Relaxed point defects in InGaLi2Mg12S16 (P4/mmm)

Each is one defect in a periodic cell, named by the atoms that it adds and removes. Nearby atoms may have rearranged, and its site needn't be the most stable one. Unless it was free, the lattice is the bulk crystal's, which may come from another functional.

In in place of one S atom (Ga2In3Li4Mg24S31, charge -3), relaxed in r2SCAN:
64
Lattice="-7.3621 -7.3621 0 7.3621 -7.3621 0 0 -7.3621 10.4051" pbc="T T T"
In 0.003 -14.653 0.015
S -1.843 -12.833 0.012
Li -3.692 -11.03 0.014
S -5.541 -9.178 0.002
S 1.838 -5.501 0
Mg -0.002 -3.66 0.011
S 3.913 -11.046 2.444
Mg -2.058 -9.264 2.464
Mg 2.097 -9.31 2.5
S -0.005 -14.683 2.612
S -3.85 -11.057 2.638
In 0.009 -11.025 2.612
Mg -5.572 -9.181 2.625
Mg 5.573 -9.19 2.634
S -3.694 -7.356 2.581
S -0.016 -7.391 2.571
S 3.672 -7.358 2.58
Mg -1.785 -5.529 2.633
Mg 1.78 -5.541 2.624
S 0.013 -3.672 2.597
Mg -2.018 -12.846 2.749
Mg 2.082 -12.771 2.844
S -1.787 -16.499 5.195
Li -0.022 -14.741 5.198
S -5.473 -12.815 5.204
Ga -3.694 -11.059 5.207
Ga 3.671 -11.056 5.202
Mg 7.326 -11.057 5.182
S -5.441 -9.298 5.205
S -1.925 -9.332 5.168
S 1.752 -9.152 5.189
Mg -3.608 -7.406 5.234
Li -0.022 -7.441 5.165
Mg 3.602 -7.431 5.23
S -1.743 -5.634 5.189
S 1.849 -13.139 5.348
S -2.025 -12.925 5.305
Mg 0.055 -11.317 5.309
Mg -1.909 -16.552 7.731
Mg 1.872 -16.526 7.736
S -3.698 -11.035 7.735
Mg 1.843 -9.226 7.746
S -0.015 -18.379 7.775
S -3.746 -14.719 7.81
S -0.004 -14.713 7.807
S 3.748 -14.718 7.82
Mg -5.536 -12.866 7.778
Mg -1.893 -12.899 7.822
Mg 1.901 -12.888 7.826
Mg 5.5 -12.848 7.762
S -0.012 -11.059 7.822
Mg -1.838 -9.214 7.767
S 0.001 -7.36 7.806
S 3.659 -11.037 7.89
Mg -0.006 -18.219 10.29
S -1.95 -16.478 10.282
S 1.94 -16.489 10.262
S 1.837 -20.181 10.385
Mg -3.735 -14.66 10.371
In -0.004 -14.738 10.402
Mg 3.729 -14.672 10.373
S -1.836 -12.863 10.385
Li -3.678 -11.029 10.375
S -1.812 -9.176 10.393

In in place of one S atom (Ga2In3Li4Mg24S31, charge +2, atomic moments summing to 0.6 μB), loosely relaxed in r2SCAN:
64
Lattice="-7.3621 -7.3621 0 7.3621 -7.3621 0 0 -7.3621 10.4051" pbc="T T T"
S -1.83 -9.168 0.014
S 5.532 -5.556 0.014
S 1.832 -5.513 0.004
S 1.832 -1.849 0.004
Li -3.654 -11.044 0.098
Mg 1.601 -13.151 2.447
Mg 1.601 -8.937 2.447
Mg 5.547 -9.151 2.542
Mg -1.815 -5.574 2.543
S -0.085 -14.798 2.591
Mg -1.893 -12.884 2.599
S 0.042 -11.044 2.552
Mg -5.534 -9.239 2.591
Mg -1.893 -9.204 2.6
S 3.649 -7.434 2.565
S -3.712 -7.291 2.565
S -0.085 -7.289 2.591
Mg 1.828 -5.486 2.59
S -0.115 -3.681 2.577
S -3.698 -11.044 2.654
In 3.08 -11.044 3.595
S 1.834 -12.881 5.076
S 1.834 -9.206 5.076
S -1.758 -16.543 5.226
Li 0.071 -14.679 5.17
S -5.421 -12.805 5.156
S -1.929 -12.804 5.155
Mg -7.228 -11.044 5.171
Ga -3.662 -11.044 5.163
Mg -0.031 -11.044 5.185
S -5.421 -9.282 5.157
S -1.929 -9.283 5.155
Mg -3.693 -7.365 5.175
Li 0.071 -7.406 5.171
Mg 3.669 -7.36 5.175
S -1.758 -5.544 5.227
Ga 4.396 -11.043 5.754
S -3.694 -11.043 7.642
Mg 1.848 -16.561 7.744
Mg -5.513 -12.887 7.743
Mg -1.862 -12.859 7.737
Mg 1.847 -12.869 7.749
Mg -1.862 -9.227 7.738
Mg 1.848 -9.218 7.749
S -0.012 -18.406 7.779
S -3.678 -14.748 7.765
S 0.017 -14.677 7.754
S 3.684 -14.7 7.765
S 0.02 -11.043 7.761
S 3.725 -11.044 7.847
S 0.018 -7.409 7.755
Mg -1.77 -16.474 7.879
Mg 5.593 -12.975 7.879
Li -3.736 -11.044 10.152
In -0.02 -14.664 10.341
In -0.022 -7.424 10.342
Mg -0.005 -18.405 10.364
S 1.828 -16.558 10.372
S 5.46 -16.604 10.381
Mg -3.702 -14.725 10.357
Mg 3.661 -14.725 10.357
S -5.536 -12.891 10.371
S -1.902 -12.846 10.381
Mg -0.017 -11.044 10.355

In in place of one Li atom (Ga2In3Li3Mg24S32, charge +2), relaxed in r2SCAN:
64
Lattice="-7.3621 -7.3621 0 7.3621 -7.3621 0 0 -7.3621 10.4051" pbc="T T T"
S 3.683 -11.042 2.533
S 0.005 -14.725 2.621
Mg -1.836 -12.885 2.605
S -3.681 -11.041 2.595
S 0.008 -11.041 2.583
Mg -5.521 -9.198 2.603
Mg -1.836 -9.197 2.604
S -3.679 -7.352 2.587
S 0.006 -7.359 2.621
S 3.683 -7.367 2.588
Mg 1.841 -5.522 2.604
S -0.004 -3.679 2.585
Mg 1.84 -12.884 2.655
Mg 1.84 -9.199 2.656
Mg 5.526 -9.199 2.656
Mg -1.835 -5.522 2.655
Ga -3.68 -11.039 4.947
Li 0 -14.724 5.198
S -5.411 -12.771 5.189
S -1.949 -12.768 5.19
S 1.95 -12.77 5.206
S 5.414 -12.772 5.205
Mg 0.001 -11.042 5.197
S -5.413 -9.31 5.189
S -1.948 -9.313 5.19
S 1.951 -9.314 5.206
S 5.413 -9.312 5.206
Mg -3.68 -7.36 5.197
Li 0 -7.359 5.198
Mg 3.682 -7.36 5.198
Mg 0.001 -3.679 5.198
Ga 3.681 -11.044 5.45
Mg 1.837 -16.561 7.74
Mg -5.526 -12.883 7.74
Mg -1.838 -12.884 7.74
Mg -1.838 -9.197 7.74
S 0.005 -18.403 7.81
Mg -1.84 -16.56 7.792
S -3.682 -14.714 7.808
S -0.003 -14.724 7.774
S 3.68 -14.729 7.808
Mg 1.837 -12.884 7.792
Mg 5.523 -12.884 7.792
S -0.006 -11.041 7.812
S 3.682 -11.042 7.801
Mg 1.838 -9.198 7.792
S -0.003 -7.358 7.774
S -3.68 -11.042 7.862
Mg -0.05 -18.403 10.399
S 1.842 -16.562 10.398
S -5.539 -16.539 10.4
S -1.822 -16.54 10.4
Mg -3.68 -14.769 10.4
In 0 -14.721 10.4
Mg 3.682 -14.675 10.4
S -5.519 -12.882 10.398
S -1.842 -12.88 10.402
S 1.824 -12.905 10.401
S 5.54 -12.904 10.401
In -3.681 -11.04 10.4
Mg 0.052 -11.041 10.401
Li 3.681 -11.04 10.402
S -1.841 -9.202 10.402
In 0.001 -7.359 10.4

In in place of one Mg atom (Ga2In3Li4Mg23S32, charge -1), relaxed in r2SCAN:
64
Lattice="-7.3621 -7.3621 0 7.3621 -7.3621 0 0 -7.3621 10.4051" pbc="T T T"
S -1.909 -9.183 0.007
S 5.45 -5.538 0.005
Li -3.663 -3.679 0.009
Mg 0.002 -3.683 -0.001
In -0.004 -0.005 0
S -0.006 -14.715 2.629
Mg -1.862 -12.887 2.649
Mg 1.855 -12.879 2.648
Mg -5.505 -9.211 2.616
Mg 1.862 -9.206 2.649
Mg 5.504 -9.204 2.611
S -3.693 -7.353 2.598
S -0.008 -7.38 2.626
S 3.667 -7.36 2.598
Mg -1.851 -5.518 2.611
Mg 1.849 -5.512 2.616
S -0.001 -3.675 2.583
S -3.663 -11.047 2.686
S -0.009 -11.038 2.684
S 3.682 -11.046 2.679
Mg -1.87 -9.2 2.651
Mg 0.01 -3.685 5.142
Li -0.006 -14.719 5.203
S -5.468 -12.855 5.187
S -1.894 -12.847 5.208
S 1.902 -12.836 5.217
S 5.457 -12.826 5.179
Ga -3.686 -11.036 5.2
Ga 3.675 -11.037 5.201
S 1.891 -9.25 5.217
S 5.468 -9.26 5.179
S -5.479 -9.23 5.188
S -1.883 -9.238 5.209
Mg -3.678 -7.368 5.2
Li -0.004 -7.357 5.199
Mg 3.684 -7.365 5.2
Mg -0.003 -11.047 5.258
S -0.001 -18.401 7.715
Mg -1.862 -16.562 7.749
Mg 1.867 -16.566 7.747
Mg -5.501 -12.881 7.746
Mg 5.506 -12.885 7.748
S -3.695 -11.046 7.714
S 3.687 -11.046 7.722
S -3.678 -14.722 7.803
S 0.013 -14.739 7.773
S 3.684 -14.716 7.802
Mg -1.853 -12.879 7.78
Mg 1.851 -12.873 7.786
S -0.01 -11.037 7.82
Mg -1.86 -9.206 7.78
Mg 1.858 -9.212 7.785
S 0.013 -7.354 7.774
In 0.001 -18.406 10.401
S 1.907 -16.541 10.391
Mg -3.68 -14.726 10.403
In -0.002 -14.713 10.402
Mg 3.683 -14.725 10.402
S -5.451 -12.907 10.39
S -1.852 -12.869 10.401
S 1.849 -12.874 10.4
Li 3.656 -11.04 10.392
S -1.846 -9.219 10.399
S 1.844 -9.211 10.399

Mg in place of one Li atom (Ga4In4Li7Mg49S64, charge +1), loosely relaxed in r2SCAN:
128
Lattice="7.3621 7.3621 -10.4051 7.3621 -7.3621 -10.4051 -7.3621 7.3621 -10.4051" pbc="T T T"
S 5.52 5.52 -26.012
Mg 3.683 7.362 -26.013
S 3.685 3.684 -23.558
Mg 1.849 1.849 -23.419
S 7.362 3.687 -23.412
Mg 5.504 5.504 -23.424
S 3.688 7.362 -23.41
S 1.838 1.842 -20.801
S 5.518 1.849 -20.809
S 9.207 1.848 -20.809
Li 3.681 3.681 -20.811
Mg 7.363 3.678 -20.811
S 1.844 5.515 -20.81
S 5.525 5.519 -20.817
S 9.2 5.52 -20.817
Mg 3.679 7.362 -20.811
S 1.845 9.21 -20.81
S 1.837 12.883 -20.801
Mg 5.514 -1.844 -18.194
Mg 9.21 -1.845 -18.194
S 0.001 -0.001 -18.173
S 3.674 0.001 -18.212
S 7.363 0 -18.183
S 11.049 0.001 -18.212
Mg 5.515 1.845 -18.194
Mg 9.21 1.845 -18.194
Mg 1.858 1.859 -18.194
S -0.001 3.675 -18.21
S 7.362 3.683 -18.209
Mg -1.845 5.515 -18.194
Mg 1.845 5.514 -18.194
Mg 5.512 5.514 -18.2
S 0.001 7.362 -18.183
S 3.682 7.363 -18.211
Mg -1.844 9.21 -18.195
Mg 1.845 9.211 -18.194
S 0 11.05 -18.21
S 3.677 3.677 -18.063
Mg 7.363 -3.672 -15.608
S 5.426 -1.922 -15.607
S 9.299 -1.922 -15.607
S 1.843 -1.841 -15.607
Mg 0 0 -15.609
Mg 3.68 0 -15.608
Li 7.362 0 -15.608
S -1.844 1.842 -15.607
S 1.843 1.841 -15.607
S 5.425 1.923 -15.607
S 9.299 1.921 -15.607
Mg 0.001 3.68 -15.608
Ga 3.742 3.744 -15.608
Mg 7.363 3.671 -15.609
S -1.922 5.428 -15.607
S 1.923 5.428 -15.607
S 5.467 5.469 -15.607
Mg -3.67 7.362 -15.608
Li 0 7.362 -15.608
Mg 3.671 7.362 -15.608
S -1.923 9.297 -15.607
S 1.923 9.296 -15.607
S 5.465 9.256 -15.607
Mg 0.001 11.044 -15.608
S 3.678 -3.678 -13.153
S -3.677 3.677 -13.153
S 3.678 3.677 -13.153
Mg 5.513 -5.514 -13.014
S 7.362 -3.682 -13.009
Mg 1.858 -1.859 -13.019
Mg 5.514 -1.844 -13.02
Mg 9.21 -1.845 -13.02
S 0.001 0 -13.045
S 3.674 0 -13.005
S 7.363 0 -13.034
Mg 5.515 1.844 -13.02
Mg 9.21 1.845 -13.02
Mg -1.858 1.858 -13.019
Mg 1.858 1.859 -13.02
S 0 3.675 -13.007
S 7.362 3.683 -13.009
Mg -5.513 5.513 -13.014
Mg -1.845 5.515 -13.02
Mg 1.845 5.514 -13.02
Mg 5.513 5.514 -13.014
S -3.682 7.362 -13.006
S 0 7.362 -13.033
S 3.682 7.363 -13.006
Mg -1.844 9.21 -13.019
Mg 1.844 9.21 -13.02
S 5.524 -5.52 -10.396
Li 3.681 -3.681 -10.406
Mg 7.362 -3.678 -10.405
S 5.518 -1.849 -10.405
In 0 0 -10.369
Mg 3.685 0 -10.406
In 7.362 0 -10.406
S -1.838 1.842 -10.413
S 1.838 1.842 -10.413
S 5.518 1.849 -10.405
Li -3.681 3.681 -10.405
Mg 0 3.684 -10.406
Li 3.681 3.681 -10.406
Mg 7.363 3.677 -10.406
S -1.844 5.513 -10.404
S 1.844 5.514 -10.404
S 5.525 5.52 -10.396
Mg -3.677 7.362 -10.406
In 0 7.362 -10.405
Mg 3.678 7.362 -10.406
Mg 5.505 -5.504 -7.79
Mg 1.85 -1.85 -7.795
S 0.001 -0.001 -7.771
S 3.68 0.001 -7.806
Mg -1.849 1.849 -7.795
Mg 1.849 1.85 -7.795
S -0.001 3.68 -7.804
Mg -5.504 5.503 -7.789
Mg 5.504 5.504 -7.789
S 3.686 -3.685 -7.658
S -3.684 3.685 -7.658
S 3.686 3.685 -7.658
Ga 3.619 -3.618 -5.203
S 1.896 -1.893 -5.202
Li -0.001 0.001 -5.203
S 1.896 1.892 -5.202
Ga -3.621 3.62 -5.203
Ga 3.619 3.619 -5.203
S 0.001 0 -2.635
In 0 0 -0.038

Mg in place of one Ga atom (Ga3In4Li8Mg49S64, charge -1), relaxed in r2SCAN:
128
Lattice="7.3621 7.3621 -10.4051 7.3621 -7.3621 -10.4051 -7.3621 7.3621 -10.4051" pbc="T T T"
Mg 5.515 5.512 -28.594
S 7.36 7.361 -28.603
S 5.447 5.45 -26.011
S 3.682 3.682 -23.538
S 7.364 3.681 -23.412
Mg 5.514 5.514 -23.429
S 3.681 7.363 -23.407
S 7.361 7.361 -23.424
S 1.836 1.84 -20.814
S 5.527 1.841 -20.814
S 9.207 1.849 -20.809
Mg 7.361 3.682 -20.814
S 1.836 5.523 -20.814
S 5.526 5.522 -20.813
S 9.208 5.515 -20.809
Mg 3.681 7.361 -20.813
S 1.844 9.211 -20.808
S 1.846 12.876 -20.808
Li 3.681 3.681 -20.717
Mg 9.21 -1.85 -18.19
Mg 1.849 -1.849 -18.19
Mg 5.514 -1.849 -18.19
S 3.681 -0.004 -18.221
S 7.364 -0.001 -18.198
S 11.043 0 -18.215
Mg -1.85 1.849 -18.19
Mg 9.212 1.849 -18.189
Mg 1.865 1.863 -18.173
Mg 5.498 1.863 -18.172
S -0.003 3.68 -18.216
S 3.681 3.683 -18.192
S 7.365 3.679 -18.219
Mg -1.848 5.514 -18.19
Mg 1.863 5.499 -18.173
Mg 5.5 5.499 -18.173
S -0.002 7.365 -18.199
S 3.682 7.364 -18.221
Mg -1.849 9.212 -18.189
Mg 1.851 9.21 -18.189
S 0.004 11.042 -18.213
S 1.925 -1.921 -15.606
S 5.439 -1.921 -15.607
S 9.278 -1.913 -15.607
Mg 3.682 0.027 -15.61
Mg 11.044 0.001 -15.608
Li 0.058 0.057 -15.608
Li 7.304 0.057 -15.608
S 1.844 1.843 -15.606
S 5.518 1.845 -15.605
S -1.923 1.923 -15.607
S 9.285 1.921 -15.606
Mg 0.028 3.682 -15.607
Mg 3.68 3.68 -15.61
Mg 7.335 3.682 -15.61
S -1.924 5.441 -15.607
S 1.847 5.519 -15.606
S 5.516 5.518 -15.605
Li 0.058 7.304 -15.608
Mg 3.681 7.337 -15.61
Li 7.304 7.304 -15.609
S -1.915 9.276 -15.606
S 1.922 9.283 -15.606
Mg 0.001 11.044 -15.609
S 3.682 -3.681 -13.118
S -3.68 3.682 -13.119
S 7.359 -3.681 -13.006
Mg 1.848 -1.85 -13.023
Mg 5.513 -1.847 -13.024
Mg 9.211 -1.849 -13.024
S 3.678 -0.003 -12.999
S 7.365 -0.002 -13.019
Mg -1.849 1.848 -13.023
Mg 9.212 1.849 -13.023
Mg 1.863 1.865 -13.04
Mg 5.499 1.862 -13.039
S -0.006 3.681 -12.999
S 3.683 3.682 -13.028
S 7.366 3.68 -13.002
Mg -1.849 5.514 -13.024
Mg 1.861 5.497 -13.04
Mg 5.501 5.5 -13.039
S -3.682 7.36 -13.002
S -0.001 7.365 -13.019
S 3.68 7.363 -12.999
Mg -1.849 9.211 -13.024
Mg 1.849 9.212 -13.023
Mg 5.512 9.21 -13.024
Li 3.681 3.681 -10.5
S 5.518 -5.513 -10.404
Li 3.681 -3.681 -10.406
Mg 7.364 -3.68 -10.408
S 5.517 -1.849 -10.404
In 0 0 -10.406
Mg 3.682 0.003 -10.405
In 7.361 0 -10.406
S -1.844 1.849 -10.404
S 1.836 1.839 -10.399
S 5.527 1.84 -10.398
Li -3.681 3.681 -10.405
Mg 0.003 3.681 -10.404
Mg 7.36 3.682 -10.405
S -1.845 5.513 -10.404
S 1.837 5.523 -10.399
S 5.525 5.522 -10.398
Mg -3.68 7.365 -10.407
In 0 7.361 -10.406
Mg 3.681 7.36 -10.405
Mg 1.848 -1.849 -7.785
S 0.002 0.002 -7.793
S 3.68 -0.002 -7.81
Mg -1.85 1.849 -7.785
Mg 1.849 1.85 -7.785
S -0.004 3.68 -7.807
S 3.681 -3.68 -7.694
S -3.681 3.682 -7.694
S 3.681 3.682 -7.679
Ga 3.681 -3.681 -5.204
S 1.925 -1.921 -5.201
Mg 3.682 0.001 -5.203
S -1.923 1.922 -5.201
S 1.914 1.912 -5.202
Ga -3.681 3.68 -5.203
Mg 0 3.682 -5.204
Ga 3.681 3.681 -5.203
Mg 1.849 -1.849 -2.618
S 0.003 0.004 -2.614
Mg 1.85 1.85 -2.619
In -0.001 -0.001 -0.001
